Relaxed structures from a DFT study of these cases:
- methoxo(methyl)bis(methylcyclopentadienyl)hafnium adsorbed on amorphous TiO2 with 4.1 OH per nm²
- the reaction O-H* + Hf(MeCp)2Me(OMe) → O-Hf(MeCp)2(OMe)* + CH4 (Hf(MeCp)2Me(OMe) = methoxo(methyl)bis(methylcyclopentadienyl)hafnium) on amorphous TiO2 with 4.1 OH per nm²
- the reaction O-H* + Hf(MeCp)2Me(OMe) → O-Hf(MeCp)2Me* + MeOH (Hf(MeCp)2Me(OMe) = methoxo(methyl)bis(methylcyclopentadienyl)hafnium) on amorphous TiO2 with 4.1 OH per nm²
- the reaction Hf(MeCp)2Me(OMe) → Hf(MeCp)2(OMe)* + Me* (Hf(MeCp)2Me(OMe) = methoxo(methyl)bis(methylcyclopentadienyl)hafnium) on amorphous TiO2 with 4.1 OH per nm²

They can include metastable forms and reference structures, such as a clean host or a free molecule. Learned potentials proposed many of the starting structures, and made any amorphous part.

A slab (C14H26HfO76Ti36), relaxed in r2SCAN+rVV10 with the first 47 atoms held:
153
Lattice="13 0 0 -6.5 11.2583 0 0 0 35" pbc="T T F"
O 7.145 3.862 6
O -3.152 5.491 6.403
O 4.19 3.112 6.476
O 3.922 0.177 6.751
Ti 8.773 4.061 6.781
O -2.293 8.465 6.923
O 9.6 2.466 7.042
Ti 5.65 3.967 7.07
Ti -2.344 6.75 7.476
Ti 3.905 1.723 7.724
O 5.365 5.664 7.66
Ti -2.189 10.043 7.885
O -0.652 6.258 7.987
Ti 9.406 1.253 8.396
O 8.118 4.448 8.43
O 4.618 8.38 8.356
O 4.009 11.092 8.418
O 5.609 2.754 8.466
O 7.615 0.843 8.588
O 2.293 1.978 8.579
O -0.467 9.516 8.633
O -3.709 9.711 8.83
Ti 5.281 6.845 9.042
O 4.681 0.531 9.054
O -3.212 6.684 9.059
O 7.301 7.459 9.077
O 1.489 4.777 9.332
O 6.505 10.214 9.358
Ti 4.756 9.804 9.48
Ti 6.247 1.338 9.596
Ti 8.244 5.801 9.605
Ti 0.102 5.889 9.558
Ti -5.104 9.102 9.731
O 9.808 2.031 9.946
O 3.756 6.204 9.909
Ti 1.299 1.832 10.098
Ti 0.307 9.35 10.187
O 2.165 9.78 10.227
O -0.526 1.768 10.281
O 6.402 5.481 10.282
O 0.693 7.411 10.531
Ti 2.87 4.807 10.566
O -1.097 5.112 10.661
O 4.293 3.589 10.766
O 5.373 8.192 10.752
O -0.17 11.157 10.923
O 1.778 0.325 10.963
O 6.797 2.548 11.103
Ti 10.982 1.427 11.2
O 8.897 5.028 11.153
O -1.391 8.981 11.226
O 1.807 3.079 11.347
O 4.391 10.729 11.277
Ti 5.825 4.225 11.425
O -4.372 8.796 11.436
Ti -2.457 4.953 11.832
Ti 2.654 10.153 11.958
O 10.691 3.058 12.148
O 1.948 5.524 12.094
O 8.79 0.756 12.179
O 4.68 5.566 12.324
Ti 1.507 7.296 12.295
Ti 5.047 7.482 12.349
O 3.115 8.141 12.332
Ti -2.786 8.594 12.32
O 0.925 9.38 12.435
O -2.463 6.765 12.515
Ti -0.729 10.485 12.61
Ti 2.145 0.064 12.72
O -2.67 10.672 12.701
Ti 7.517 1.904 12.773
O 6.784 6.963 12.982
O 11.874 1.18 13.114
Ti 1.834 3.363 13.218
O 6.312 3.868 13.318
O 5.442 8.966 13.445
O 6.331 0.738 13.518
O 2.11 1.618 13.593
O -5.603 10.32 13.601
O -2.243 4.749 13.79
O -1.243 9.096 13.832
Ti -1.504 3 13.897
O 0.514 6.937 13.871
Ti 5.403 10.777 13.891
O 0.215 3.65 13.951
H 0.268 6.008 14.009
Ti 7.31 8.338 13.992
O 3.457 10.457 13.983
Ti 4.736 4.949 14.139
O -3.8 8.174 14.068
O 8.391 2.648 14.238
O 3.218 4.005 14.21
Ti -2.95 6.442 14.416
O 4.301 6.706 14.538
H 7.172 0.507 15.121
Ti 7.452 4.173 15.057
O 8.539 5.607 15.055
Ti -0.477 8.351 15.268
O 10.767 2.443 15.442
O -1.636 6.869 15.514
O 1.254 8.967 15.45
O 5.822 4.777 15.635
Ti 2.666 10.066 15.597
O 5.812 11.046 15.649
O 7.928 0.432 15.73
O 6.69 8.091 15.679
Ti 4.948 7.529 16.045
H 6.314 10.328 16.067
Ti 9.148 1.932 16.151
O 3.905 8.932 16.354
O 7.885 3.271 16.621
H 10.932 0.138 16.697
O -1.15 9.313 16.666
O 9.959 0.206 16.762
H 6.048 1.437 16.913
H -2.084 9.3 16.894
H -2.575 4.843 17.207
H 5.214 5.622 17.331
H 7.651 6.028 17.44
O 4.803 6.483 17.513
H 11.599 2.054 17.766
H 4.855 3.651 17.809
H -2.337 6.466 17.828
C 5.971 1.734 17.945
O 9.587 2.433 17.998
C -2.54 5.436 18.124
H 0.215 10.283 18.265
C 5.361 2.92 18.42
C 7.888 5.683 18.436
C 10.848 2.086 18.558
H -1.692 5.09 18.714
H 1.738 11.052 18.722
C 9.192 5.35 18.901
C 6.469 0.999 19.04
Hf 7.767 3.231 18.988
C 0.684 10.943 18.995
H 10.797 1.12 19.062
H 11.136 2.85 19.279
C 6.981 5.548 19.508
H 5.925 5.761 19.467
C 5.429 2.896 19.835
H 0.653 10.458 19.972
C 6.123 1.732 20.211
C 9.066 4.99 20.256
H 5.026 3.639 20.506
H 8.799 1.092 20.642
C 7.703 5.088 20.631
C 8.823 2.182 20.741
H 9.866 2.468 20.876
H 9.876 4.684 20.899
H 6.35 1.425 21.219
H 7.296 4.867 21.606
H 8.322 2.426 21.684

A slab (C14H26HfO76Ti36), relaxed in r2SCAN+rVV10 with the first 47 atoms held:
153
Lattice="13 0 0 -6.5 11.2583 0 0 0 35" pbc="T T F"
O 7.145 3.862 6
O -3.152 5.491 6.403
O 4.19 3.112 6.476
O 3.922 0.177 6.751
Ti 8.773 4.061 6.781
O -2.293 8.465 6.923
O 9.6 2.466 7.042
Ti 5.65 3.967 7.07
Ti -2.344 6.75 7.476
Ti 3.905 1.723 7.724
O 5.365 5.664 7.66
Ti -2.189 10.043 7.885
O -0.652 6.258 7.987
Ti 9.406 1.253 8.396
O 8.118 4.448 8.43
O 4.618 8.38 8.356
O 4.009 11.092 8.418
O 5.609 2.754 8.466
O 7.615 0.843 8.588
O 2.293 1.978 8.579
O -0.467 9.516 8.633
O -3.709 9.711 8.83
Ti 5.281 6.845 9.042
O 4.681 0.531 9.054
O -3.212 6.684 9.059
O 7.301 7.459 9.077
O 1.489 4.777 9.332
O 6.505 10.214 9.358
Ti 4.756 9.804 9.48
Ti 6.247 1.338 9.596
Ti 8.244 5.801 9.605
Ti 0.102 5.889 9.558
Ti -5.104 9.102 9.731
O 9.808 2.031 9.946
O 3.756 6.204 9.909
Ti 1.299 1.832 10.098
Ti 0.307 9.35 10.187
O 2.165 9.78 10.227
O -0.526 1.768 10.281
O 6.402 5.481 10.282
O 0.693 7.411 10.531
Ti 2.87 4.807 10.566
O -1.097 5.112 10.661
O 4.293 3.589 10.766
O 5.373 8.192 10.752
O -0.17 11.157 10.923
O 1.778 0.325 10.963
O 6.784 2.574 11.068
Ti 10.989 1.421 11.199
O 8.9 5.043 11.157
O 1.816 3.079 11.339
O -1.38 8.986 11.299
O 4.386 10.721 11.268
Ti 5.807 4.26 11.445
O -4.395 8.742 11.426
Ti -2.454 4.949 11.835
Ti 2.669 10.132 11.958
O 10.692 3.051 12.146
O 1.96 5.52 12.102
O 8.773 0.718 12.163
Ti 1.508 7.298 12.299
Ti -2.855 8.573 12.331
O 4.683 5.594 12.363
Ti 5.072 7.515 12.37
O 3.123 8.132 12.358
O 0.934 9.353 12.435
O -2.434 6.767 12.526
Ti -0.752 10.415 12.631
Ti 2.139 0.084 12.73
Ti 7.454 1.843 12.673
O -2.713 10.598 12.745
O 6.803 6.974 12.977
O 11.917 1.187 13.089
Ti 1.869 3.395 13.205
O 6.329 3.891 13.317
O 6.25 0.752 13.452
O 5.459 8.954 13.513
O 2.135 1.642 13.599
O -5.595 10.328 13.601
O -2.218 4.748 13.78
Ti -1.457 2.995 13.874
O 0.25 3.696 13.899
O 0.485 6.896 13.861
H 0.247 5.96 13.973
Ti 7.303 8.329 14.024
O -1.141 9.209 14.026
O 3.506 10.495 14.03
Ti 5.45 10.819 13.966
O 8.373 2.602 14.126
O -3.777 8.176 14.058
O 3.249 4.017 14.227
Ti 4.77 4.959 14.185
Ti -2.922 6.427 14.422
O 4.332 6.681 14.663
H 7.074 0.353 15.026
O 8.536 5.602 15.009
Ti 7.484 4.162 15.053
H 3.836 1.614 15.337
Ti -0.357 8.258 15.323
O 10.766 2.443 15.381
O 1.4 8.854 15.404
O -1.636 6.843 15.546
H -3.731 10.551 15.536
O 7.86 0.329 15.599
Ti 2.715 10.039 15.63
O 5.864 11.2 15.649
O 5.878 4.704 15.674
O 6.744 7.969 15.695
Ti 9.051 1.87 15.788
H 5.481 2.019 15.803
H 0.247 0.116 16.143
H 4.868 0.396 16.115
C 4.595 1.452 16.103
Ti 5.008 7.537 16.141
H 1.363 3.518 16.253
O 4 8.997 16.412
O 8.148 3.192 16.535
H -4.727 9.522 16.589
C -4.123 10.432 16.55
H 10.85 0.306 16.716
O 9.875 0.344 16.776
O 1.591 0.292 16.924
O -0.861 9.016 16.917
H -0.226 3.194 16.964
H 3.529 4.014 17.101
C 0.826 3.387 17.196
H -3.268 10.313 17.219
H -1.611 8.61 17.363
C 4.157 1.911 17.453
H 5.298 5.651 17.599
O 4.909 6.537 17.641
H 0.873 4.349 17.718
C 3.7 3.205 17.793
H 5.986 10.005 17.926
H 11.567 1.343 18.373
Hf 1.756 1.707 18.352
H 4.543 0.133 18.734
C 4.208 1.159 18.655
H 7.248 9.395 19.004
C 6.342 10 18.956
C -0.635 1.288 19.097
C 3.501 3.262 19.196
C 0.077 0.126 19.461
H 5.58 9.499 19.559
C 3.825 1.996 19.728
H 3.153 4.123 19.748
H -0.501 3.4 19.797
C -0.147 2.383 19.859
C 1.052 0.519 20.413
C 0.883 1.906 20.686
H 3.784 1.71 20.768
H -4.74 11.115 20.892
H 1.458 2.492 21.385

A slab (C14H26HfO76Ti36), relaxed in r2SCAN+rVV10 with the first 47 atoms held:
153
Lattice="13 0 0 -6.5 11.2583 0 0 0 35" pbc="T T F"
O 7.145 3.862 6
O -3.152 5.491 6.403
O 4.19 3.112 6.476
O 3.922 0.177 6.751
Ti 8.773 4.061 6.781
O -2.293 8.465 6.923
O 9.6 2.466 7.042
Ti 5.65 3.967 7.07
Ti -2.344 6.75 7.476
Ti 3.905 1.723 7.724
O 5.365 5.664 7.66
Ti -2.189 10.043 7.885
O -0.652 6.258 7.987
Ti 9.406 1.253 8.396
O 8.118 4.448 8.43
O 4.618 8.38 8.356
O 4.009 11.092 8.418
O 5.609 2.754 8.466
O 7.615 0.843 8.588
O 2.293 1.978 8.579
O -0.467 9.516 8.633
O -3.709 9.711 8.83
Ti 5.281 6.845 9.042
O 4.681 0.531 9.054
O -3.212 6.684 9.059
O 7.301 7.459 9.077
O 1.489 4.777 9.332
O 6.505 10.214 9.358
Ti 4.756 9.804 9.48
Ti 6.247 1.338 9.596
Ti 8.244 5.801 9.605
Ti 0.102 5.889 9.558
Ti -5.104 9.102 9.731
O 9.808 2.031 9.946
O 3.756 6.204 9.909
Ti 1.299 1.832 10.098
Ti 0.307 9.35 10.187
O 2.165 9.78 10.227
O -0.526 1.768 10.281
O 6.402 5.481 10.282
O 0.693 7.411 10.531
Ti 2.87 4.807 10.566
O -1.097 5.112 10.661
O 4.293 3.589 10.766
O 5.373 8.192 10.752
O -0.17 11.157 10.923
O 1.778 0.325 10.963
O 6.783 2.573 11.068
Ti 10.99 1.425 11.197
O 8.904 5.046 11.157
O 1.804 3.088 11.333
O -1.379 8.981 11.296
O 4.394 10.722 11.279
Ti 5.809 4.257 11.445
O -4.403 8.738 11.43
Ti -2.45 4.951 11.838
Ti 2.664 10.124 11.959
O 10.694 3.057 12.15
O 1.96 5.508 12.113
O 8.762 0.712 12.162
Ti 1.504 7.298 12.304
Ti -2.853 8.573 12.325
O 4.681 5.579 12.371
Ti 5.076 7.492 12.358
O 3.125 8.123 12.358
O 0.936 9.35 12.429
O -2.433 6.767 12.529
Ti -0.754 10.411 12.636
Ti 2.145 0.09 12.73
Ti 7.447 1.84 12.675
O -2.711 10.594 12.732
O 6.808 6.968 12.978
O 11.924 1.194 13.066
Ti 1.882 3.423 13.204
O 6.34 3.889 13.315
O 6.236 0.757 13.465
O 2.185 1.667 13.549
O 5.465 8.95 13.472
O -5.601 10.342 13.606
O -2.183 4.754 13.787
O 0.47 6.915 13.849
Ti -1.444 2.992 13.875
Ti 5.419 10.797 13.882
O 0.278 3.658 13.964
H 0.198 5.989 13.956
Ti 7.321 8.343 14.001
O -1.131 9.227 14.029
O 3.502 10.476 14.002
O 8.379 2.594 14.122
O -3.765 8.184 14.058
Ti 4.788 4.95 14.199
O 3.26 4.019 14.253
Ti -2.903 6.435 14.43
O 4.379 6.68 14.677
H 7.11 0.33 14.951
O 8.553 5.6 15.009
Ti 7.51 4.151 15.053
O 10.78 2.414 15.371
Ti -0.364 8.301 15.37
O 1.456 8.811 15.366
H 3.602 0.095 15.458
O 7.877 0.304 15.553
O -1.626 6.861 15.555
Ti 2.726 10.011 15.621
O 5.768 11.148 15.609
O 5.894 4.659 15.682
O 6.767 8.036 15.682
Ti 9.065 1.85 15.786
Ti 5.045 7.554 16.148
H 6.593 10.918 16.069
C 2.838 0.12 16.222
H 5.272 1.848 16.292
H 2.347 2.286 16.402
O 4.006 8.983 16.447
O 8.189 3.189 16.53
C 2.178 1.271 16.726
H -3.91 9.221 16.712
O 9.83 0.331 16.816
H 10.803 0.308 16.835
O -0.798 9.149 16.844
C -4.204 10.247 16.882
C 5.305 1.819 17.372
H 5.422 5.65 17.531
O 5.023 6.528 17.632
C 1.281 0.849 17.73
H -1.256 9.396 17.7
H 6.666 0.112 17.786
C -5.169 10.683 17.82
H 3.936 3.481 17.955
C 6.049 0.914 18.163
C 4.599 2.68 18.246
H 5.93 9.788 18.216
H 0.634 1.487 18.314
Hf 3.638 0.384 18.533
H -3.112 8.065 18.563
C 6.939 9.812 18.644
H 7.302 8.785 18.671
O -2.108 9.838 18.97
C -2.719 8.64 19.409
C 5.81 1.202 19.528
C 4.907 2.294 19.572
H 6.837 10.175 19.667
H -1.977 8.024 19.925
H -3.539 8.848 20.102
C 2.61 0.668 20.505
H 4.519 2.749 20.471
H 0.037 10.689 20.483
H 2.096 1.627 20.624
C 6.417 0.494 20.693
H -4.637 11.144 20.675
H 7.405 0.906 20.919
H 3.34 0.597 21.317
H 5.803 0.6 21.588

A slab (C14H26HfO76Ti36), relaxed in r2SCAN+rVV10 with the first 47 atoms held:
153
Lattice="13 0 0 -6.5 11.2583 0 0 0 35" pbc="T T F"
O 7.145 3.862 6
O -3.152 5.491 6.403
O 4.19 3.112 6.476
O 3.922 0.177 6.751
Ti 8.773 4.061 6.781
O -2.293 8.465 6.923
O 9.6 2.466 7.042
Ti 5.65 3.967 7.07
Ti -2.344 6.75 7.476
Ti 3.905 1.723 7.724
O 5.365 5.664 7.66
Ti -2.189 10.043 7.885
O -0.652 6.258 7.987
Ti 9.406 1.253 8.396
O 8.118 4.448 8.43
O 4.618 8.38 8.356
O 4.009 11.092 8.418
O 5.609 2.754 8.466
O 7.615 0.843 8.588
O 2.293 1.978 8.579
O -0.467 9.516 8.633
O -3.709 9.711 8.83
Ti 5.281 6.845 9.042
O 4.681 0.531 9.054
O -3.212 6.684 9.059
O 7.301 7.459 9.077
O 1.489 4.777 9.332
O 6.505 10.214 9.358
Ti 4.756 9.804 9.48
Ti 6.247 1.338 9.596
Ti 8.244 5.801 9.605
Ti 0.102 5.889 9.558
Ti -5.104 9.102 9.731
O 9.808 2.031 9.946
O 3.756 6.204 9.909
Ti 1.299 1.832 10.098
Ti 0.307 9.35 10.187
O 2.165 9.78 10.227
O -0.526 1.768 10.281
O 6.402 5.481 10.282
O 0.693 7.411 10.531
Ti 2.87 4.807 10.566
O -1.097 5.112 10.661
O 4.293 3.589 10.766
O 5.373 8.192 10.752
O -0.17 11.157 10.923
O 1.778 0.325 10.963
O 6.784 2.567 11.064
Ti 10.988 1.425 11.198
O 8.905 5.042 11.157
O 1.814 3.083 11.332
O -1.395 8.991 11.265
O 4.384 10.728 11.274
Ti 5.812 4.255 11.439
O -4.383 8.757 11.428
Ti -2.453 4.959 11.842
Ti 2.658 10.138 11.963
O 10.705 3.058 12.147
O 1.965 5.513 12.104
O 8.759 0.728 12.158
Ti 1.507 7.298 12.302
Ti -2.831 8.583 12.337
O 4.696 5.59 12.362
Ti 5.068 7.509 12.365
O 3.124 8.136 12.365
O 0.927 9.363 12.43
O -2.441 6.768 12.538
Ti -0.758 10.44 12.612
Ti 2.133 0.088 12.737
Ti 7.448 1.857 12.685
O -2.706 10.632 12.731
O 6.785 6.987 13.022
O 11.915 1.179 13.099
Ti 1.864 3.416 13.189
O 6.359 3.882 13.296
O 6.242 0.757 13.464
O 5.451 8.987 13.472
O 2.117 1.659 13.59
O -5.584 10.334 13.636
O -2.24 4.746 13.8
O 0.491 6.912 13.844
Ti -1.463 3.008 13.88
O 0.247 3.706 13.905
O -1.194 9.13 13.919
Ti 5.399 10.801 13.933
H 0.247 5.981 13.976
O 3.468 10.495 14.018
O 8.395 2.602 14.128
O -3.79 8.18 14.072
Ti 7.306 8.354 14.053
O 3.261 4.011 14.207
Ti 4.785 4.953 14.185
Ti -2.925 6.447 14.442
O 4.344 6.672 14.665
Ti 7.506 4.162 15.046
O 8.526 5.626 15.028
H 7.044 0.37 15.064
Ti -0.43 8.337 15.328
H 3.874 1.948 15.385
O 10.798 2.394 15.382
O 1.377 8.845 15.411
O 7.851 0.34 15.607
O -1.628 6.87 15.553
Ti 2.684 10.028 15.639
O 5.884 4.64 15.654
O 6.701 8.109 15.736
O 5.79 11.084 15.69
Ti 9.068 1.859 15.794
H 1.282 2.615 15.941
H 6.142 10.296 16.137
Ti 4.976 7.511 16.174
C 4.024 1.443 16.327
O 3.971 8.993 16.413
O 8.178 3.194 16.536
H 2.132 0.292 16.568
H 2.268 5.048 16.551
O -0.949 9.323 16.725
O 9.822 0.338 16.825
H 10.794 0.32 16.847
C 3.109 0.556 16.947
C 1.275 3.083 16.911
H 6.047 2.127 16.971
H -1.709 9.867 16.973
C 5.171 1.526 17.158
C 1.794 4.36 17.239
O 4.799 6.529 17.617
H 4.658 5.571 17.917
C 0.775 2.502 18.097
C 3.677 0.136 18.173
H 0.329 1.522 18.183
C 4.972 0.717 18.295
Hf 3.251 2.649 18.345
H 6.599 3.717 18.442
O 4.565 4.151 18.559
C 1.602 4.582 18.627
H 2.75 6.373 18.918
H -3.282 10.738 18.899
H 0.111 10.826 18.987
C 0.983 3.423 19.151
C 5.857 4.092 19.152
C 5.988 0.395 19.338
C 1.94 5.819 19.39
H 1.068 6.477 19.444
H 6.647 1.24 19.539
H 6.152 5.099 19.457
H 5.847 3.452 20.039
H 0.715 3.272 20.186
H 5.523 0.085 20.274
H 2.238 5.585 20.413
C 3.257 2.146 20.532
H 2.544 1.371 20.833
H 4.247 1.807 20.85
H 3.019 3.042 21.115

A slab (C14H26HfO76Ti36), relaxed in r2SCAN+rVV10 with the first 47 atoms held:
153
Lattice="13 0 0 -6.5 11.2583 0 0 0 35" pbc="T T F"
O 7.145 3.862 6
O -3.152 5.491 6.403
O 4.19 3.112 6.476
O 3.922 0.177 6.751
Ti 8.773 4.061 6.781
O -2.293 8.465 6.923
O 9.6 2.466 7.042
Ti 5.65 3.967 7.07
Ti -2.344 6.75 7.476
Ti 3.905 1.723 7.724
O 5.365 5.664 7.66
Ti -2.189 10.043 7.885
O -0.652 6.258 7.987
Ti 9.406 1.253 8.396
O 8.118 4.448 8.43
O 4.618 8.38 8.356
O 4.009 11.092 8.418
O 5.609 2.754 8.466
O 7.615 0.843 8.588
O 2.293 1.978 8.579
O -0.467 9.516 8.633
O -3.709 9.711 8.83
Ti 5.281 6.845 9.042
O 4.681 0.531 9.054
O -3.212 6.684 9.059
O 7.301 7.459 9.077
O 1.489 4.777 9.332
O 6.505 10.214 9.358
Ti 4.756 9.804 9.48
Ti 6.247 1.338 9.596
Ti 8.244 5.801 9.605
Ti 0.102 5.889 9.558
Ti -5.104 9.102 9.731
O 9.808 2.031 9.946
O 3.756 6.204 9.909
Ti 1.299 1.832 10.098
Ti 0.307 9.35 10.187
O 2.165 9.78 10.227
O -0.526 1.768 10.281
O 6.402 5.481 10.282
O 0.693 7.411 10.531
Ti 2.87 4.807 10.566
O -1.097 5.112 10.661
O 4.293 3.589 10.766
O 5.373 8.192 10.752
O -0.17 11.157 10.923
O 1.778 0.325 10.963
O 6.78 2.567 11.061
Ti 10.99 1.427 11.194
O 8.904 5.034 11.152
O 1.805 3.083 11.343
O -1.384 8.981 11.281
O 4.385 10.729 11.271
Ti 5.812 4.258 11.443
O -4.385 8.75 11.428
Ti -2.455 4.951 11.837
Ti 2.663 10.14 11.957
O 10.71 3.056 12.144
O 1.956 5.521 12.096
O 8.759 0.725 12.15
Ti 1.51 7.3 12.299
Ti -2.837 8.579 12.335
O 4.693 5.586 12.368
Ti 5.084 7.501 12.366
O 3.125 8.124 12.377
O 0.93 9.356 12.429
O -2.449 6.761 12.538
Ti -0.751 10.426 12.623
Ti 2.156 0.112 12.737
Ti 7.448 1.857 12.677
O -2.7 10.617 12.725
O 6.815 7.001 12.976
O 11.929 1.19 13.084
Ti 1.875 3.424 13.217
O 6.395 3.897 13.287
O 5.476 9.008 13.422
O 6.252 0.754 13.462
O 2.184 1.675 13.595
O -5.567 10.362 13.637
O -2.258 4.734 13.799
Ti -1.452 3.004 13.88
O 0.253 3.697 13.948
O 0.486 6.877 13.858
Ti 5.423 10.808 13.907
H 0.251 5.94 13.966
Ti 7.314 8.372 14.009
O -1.179 9.158 13.968
O 3.483 10.504 13.995
O 8.403 2.576 14.136
O -3.785 8.183 14.065
O 3.217 4.113 14.227
Ti 4.794 4.987 14.203
Ti -2.961 6.426 14.429
O 4.559 6.684 14.726
H 7.078 0.372 15.022
Ti 7.508 4.115 15.038
O 8.481 5.62 15.025
Ti -0.382 8.248 15.291
O 1.376 8.88 15.326
O 10.811 2.386 15.383
O -1.663 6.841 15.541
O 7.859 0.337 15.603
Ti 2.689 10.042 15.593
O 5.862 4.466 15.683
O 6.723 8.144 15.697
O 5.775 11.093 15.667
Ti 9.086 1.851 15.805
H 6.266 10.388 16.115
H 2.072 6.6 16.416
Ti 5.077 7.573 16.373
O 3.926 8.935 16.372
O 8.223 3.198 16.541
O 9.843 0.312 16.812
H 10.817 0.288 16.804
H 2.033 4.895 16.862
O -0.82 9.045 16.868
H 4.924 5.201 16.976
H 0.581 5.875 17.049
C 1.675 5.887 17.141
O 4.52 6.01 17.342
H -1.615 8.798 17.35
H 6.988 9.367 17.811
H 6.72 4.546 18.101
O 5.63 7.889 18.254
H 2.221 8.467 18.448
C 2.046 6.25 18.538
C 6.205 9.148 18.547
H 5.445 9.938 18.519
H 4.525 3.293 19
H 8.176 6.697 19.03
C 2.25 7.562 19.036
C 6.296 4.642 19.089
Hf 4.49 6.385 19.528
H 6.662 9.141 19.534
C 5.133 3.988 19.559
H 2.072 4.29 19.572
C 2.171 5.364 19.627
C 8.053 6.279 20.031
C 6.814 5.452 20.117
H 8.935 5.669 20.244
C 2.41 7.487 20.439
H 8.04 7.099 20.749
C 2.383 6.129 20.808
H 4.718 8.988 20.814
C 4.95 4.367 20.912
C 5.09 7.991 21.07
H 2.541 8.322 21.105
C 5.973 5.278 21.249
H 6.17 8.077 21.221
H 4.169 4.019 21.568
H 2.473 5.746 21.812
H 4.664 7.742 22.048
H 6.102 5.763 22.203

A slab (H6O75Ti36), relaxed in r2SCAN+rVV10 with the first 47 atoms held:
117
Lattice="13 0 0 -6.5 11.2583 0 0 0 35" pbc="T T F"
O 7.145 3.862 6
O -3.152 5.491 6.403
O 4.19 3.112 6.476
O 3.922 0.177 6.751
Ti 8.773 4.061 6.781
O -2.293 8.465 6.923
O 9.6 2.466 7.042
Ti 5.65 3.967 7.07
Ti -2.344 6.75 7.476
Ti 3.905 1.723 7.724
O 5.365 5.664 7.66
Ti -2.189 10.043 7.885
O -0.652 6.258 7.987
Ti 9.406 1.253 8.396
O 8.118 4.448 8.43
O 4.618 8.38 8.356
O 4.009 11.092 8.418
O 5.609 2.754 8.466
O 7.615 0.843 8.588
O 2.293 1.978 8.579
O -0.467 9.516 8.633
O -3.709 9.711 8.83
Ti 5.281 6.845 9.042
O 4.681 0.531 9.054
O -3.212 6.684 9.059
O 7.301 7.459 9.077
O 1.489 4.777 9.332
O 6.505 10.214 9.358
Ti 4.756 9.804 9.48
Ti 6.247 1.338 9.596
Ti 8.244 5.801 9.605
Ti 0.102 5.889 9.558
Ti -5.104 9.102 9.731
O 9.808 2.031 9.946
O 3.756 6.204 9.909
Ti 1.299 1.832 10.098
Ti 0.307 9.35 10.187
O 2.165 9.78 10.227
O -0.526 1.768 10.281
O 6.402 5.481 10.282
O 0.693 7.411 10.531
Ti 2.87 4.807 10.566
O -1.097 5.112 10.661
O 4.293 3.589 10.766
O 5.373 8.192 10.752
O -0.17 11.157 10.923
O 1.778 0.325 10.963
O 6.781 2.568 11.074
Ti 10.989 1.424 11.197
O 8.903 5.038 11.154
O 1.807 3.08 11.344
O -1.389 8.984 11.256
O 4.385 10.726 11.275
Ti 5.808 4.258 11.444
O -4.387 8.76 11.433
Ti -2.453 4.95 11.837
Ti 2.661 10.129 11.96
O 10.704 3.055 12.148
O 1.959 5.52 12.099
O 8.766 0.722 12.163
Ti 1.507 7.295 12.299
Ti -2.823 8.579 12.326
O 4.686 5.587 12.364
Ti 5.069 7.502 12.361
O 3.122 8.132 12.36
O 0.929 9.359 12.429
O -2.443 6.763 12.528
Ti -0.753 10.434 12.615
Ti 2.145 0.086 12.73
Ti 7.455 1.848 12.685
O -2.698 10.622 12.719
O 6.796 6.988 12.992
O 11.909 1.181 13.09
Ti 1.872 3.39 13.216
O 6.337 3.894 13.316
O 6.251 0.747 13.468
O 5.453 8.987 13.453
O 2.156 1.643 13.593
O -5.588 10.342 13.622
O -2.221 4.747 13.794
Ti -1.456 3 13.883
O 0.259 3.674 13.95
O 0.497 6.903 13.858
O -1.191 9.126 13.913
Ti 5.403 10.8 13.919
H 0.267 5.968 13.985
Ti 7.324 8.366 14.003
O 3.469 10.484 14.024
O 8.381 2.606 14.132
O -3.779 8.181 14.062
O 3.254 4.031 14.216
Ti 4.782 4.954 14.191
Ti -2.926 6.437 14.428
O 4.383 6.696 14.656
H 7.066 0.373 15.028
O 8.525 5.622 15.009
Ti 7.495 4.162 15.057
Ti -0.41 8.304 15.304
O 10.784 2.404 15.38
O 1.362 8.877 15.416
O 7.855 0.348 15.597
O -1.636 6.863 15.55
Ti 2.688 10.046 15.644
O 5.879 4.668 15.68
O 6.73 8.146 15.694
O 5.781 11.108 15.664
Ti 9.057 1.871 15.804
Ti 5.021 7.569 16.139
H 6.278 10.416 16.126
O 3.967 8.989 16.431
O 8.177 3.213 16.538
O 9.821 0.344 16.824
O -0.967 9.223 16.764
H 10.792 0.326 16.862
H -1.838 9.123 17.157
H 5.367 5.655 17.529
O 5.006 6.548 17.616
